Relaxed surfaces of Zr2IrZn (Fm-3m)

Miller indices refer to the conventional cell with roughly a = 6.7 Å. A slab's termination, or an adsorbate's site, needn't be the most stable one. Unless it was free, the lattice is the bulk crystal's, which may come from another functional.

A (110) slab (7 Ir, 7 Zn and 14 Zr atoms), relaxed in r2SCAN with the first 12 atoms held:
28
Lattice="4.6824 0 0 0 6.6219 0 0 0 29.0473" pbc="T T F"
Ir 0 0 12.182
Zr 2.341 1.655 12.182
Zn 0 3.311 12.182
Zr 2.341 4.966 12.182
Zn 2.341 0 14.524
Zr 0 1.655 14.524
Ir 2.341 3.311 14.524
Zr 0 4.966 14.524
Ir 0 0 16.865
Zr 2.341 1.655 16.865
Zn 0 3.311 16.865
Zr 2.341 4.966 16.865
Zr 2.341 1.563 7.296
Zr 2.341 5.059 7.296
Zn 0 3.311 7.384
Ir 0 0 7.83
Ir 2.341 3.311 9.206
Zn 2.341 0 9.676
Zr 0 1.717 9.825
Zr 0 4.904 9.825
Zr 0 1.717 19.223
Zr 0 4.904 19.223
Zn 2.341 0 19.372
Ir 2.341 3.311 19.841
Ir 0 0 21.217
Zn 0 3.311 21.664
Zr 2.341 1.563 21.751
Zr 2.341 5.059 21.751

A (111) slab (4 Ir, 4 Zn and 8 Zr atoms), relaxed in r2SCAN with the first 6 atoms held:
16
Lattice="4.6824 0 0 -2.3412 4.0551 0 0 0 29.3369" pbc="T T F"
Zn 2.341 1.352 12.279
Zr 0 0 13.235
Ir 0 2.703 14.191
Zr 2.341 1.352 15.146
Zn 0 0 16.102
Zr 0 2.703 17.058
Zr 0 0 7.863
Zn 0 2.703 8.043
Zr 2.341 1.352 9.405
Ir 0 0 10.472
Zr 0 2.703 11.248
Ir 2.341 1.352 17.94
Zr 0 0 18.936
Zr 2.341 1.352 20.764
Ir 0 0 21.389
Zn 0 2.703 21.787

A (331) slab (14 Ir, 14 Zn and 28 Zr atoms), relaxed in r2SCAN with the first 22 atoms held:
56
Lattice="4.6824 0 0 0 20.4102 0 0 0 25.6342" pbc="T T F"
Zr 2.341 5.908 10.918
Zr 0 16.113 10.918
Zn 0 4.297 11.298
Zn 2.341 14.502 11.298
Zr 2.341 2.686 11.678
Zr 0 12.891 11.678
Ir 0 1.074 12.058
Ir 2.341 11.279 12.058
Zr 0 9.668 12.437
Zr 2.341 19.873 12.437
Zn 2.341 8.057 12.817
Zn 0 18.262 12.817
Zr 0 6.445 13.197
Zr 2.341 16.65 13.197
Ir 2.341 4.834 13.577
Ir 0 15.039 13.577
Zr 0 3.223 13.957
Zr 2.341 13.428 13.957
Zn 2.341 1.611 14.336
Zn 0 11.816 14.336
Zr 0 0 14.716
Zr 2.341 10.205 14.716
Zn 2.341 1.306 7.965
Zr 2.341 18.833 7.96
Ir 0 20.293 7.96
Zn 2.341 6.94 8.182
Zn 0 17.183 8.156
Zr 0 8.522 8.29
Zr 0 5.214 8.583
Zr 2.341 15.488 8.576
Ir 2.341 3.75 9.301
Zr 2.341 12.432 9.298
Ir 0 14.003 9.333
Zr 0 2.136 9.355
Zn 0 10.944 9.485
Zr 2.341 9.233 10.203
Zr 0 19.367 10.222
Ir 2.341 17.555 10.352
Ir 0 7.176 10.508
Ir 0 8.937 15.126
Ir 2.341 18.968 15.283
Zr 2.341 6.88 15.431
Zr 0 17.156 15.412
Zn 0 5.169 16.149
Ir 0 2.11 16.301
Zr 2.341 3.681 16.336
Ir 2.341 12.363 16.333
Zr 0 13.978 16.279
Zr 2.341 0.626 17.058
Zr 0 10.9 17.051
Zr 0 7.592 17.344
Zn 2.341 9.174 17.452
Zn 0 19.341 17.478
Zn 2.341 14.807 17.669
Ir 0 16.23 17.674
Zr 2.341 17.691 17.674

A (211) slab (8 Ir, 8 Zn and 16 Zr atoms), relaxed in r2SCAN:
32
Lattice="4.6824 0 0 0 11.4695 0 0 0 24.4619" pbc="T T F"
Zn 0 5.662 7.156
Zn 2.341 1.499 7.526
Zr 0 8.53 7.588
Zr 0 2.945 7.861
Ir 0 11.406 7.955
Zr 2.341 4.867 8.712
Zr 2.341 10.47 8.867
Ir 2.341 7.779 8.981
Zr 0 6.585 10.109
Zn 0 9.463 10.229
Zr 0 0.916 10.253
Ir 0 3.797 10.383
Zr 2.341 2.774 11.425
Zn 2.341 5.528 11.483
Zr 2.341 8.516 11.572
Ir 2.341 11.332 11.569
Ir 0 7.784 12.893
Zr 0 10.6 12.89
Zn 0 2.118 12.979
Zr 0 4.872 13.037
Ir 2.341 3.849 14.079
Zr 2.341 6.73 14.209
Zn 2.341 9.653 14.233
Zr 2.341 1.061 14.353
Ir 0 11.337 15.481
Zr 0 8.646 15.595
Zr 0 2.78 15.75
Ir 2.341 7.71 16.507
Zr 2.341 4.701 16.601
Zn 0 6.147 16.936
Zr 2.341 10.586 16.874
Zn 2.341 1.984 17.306
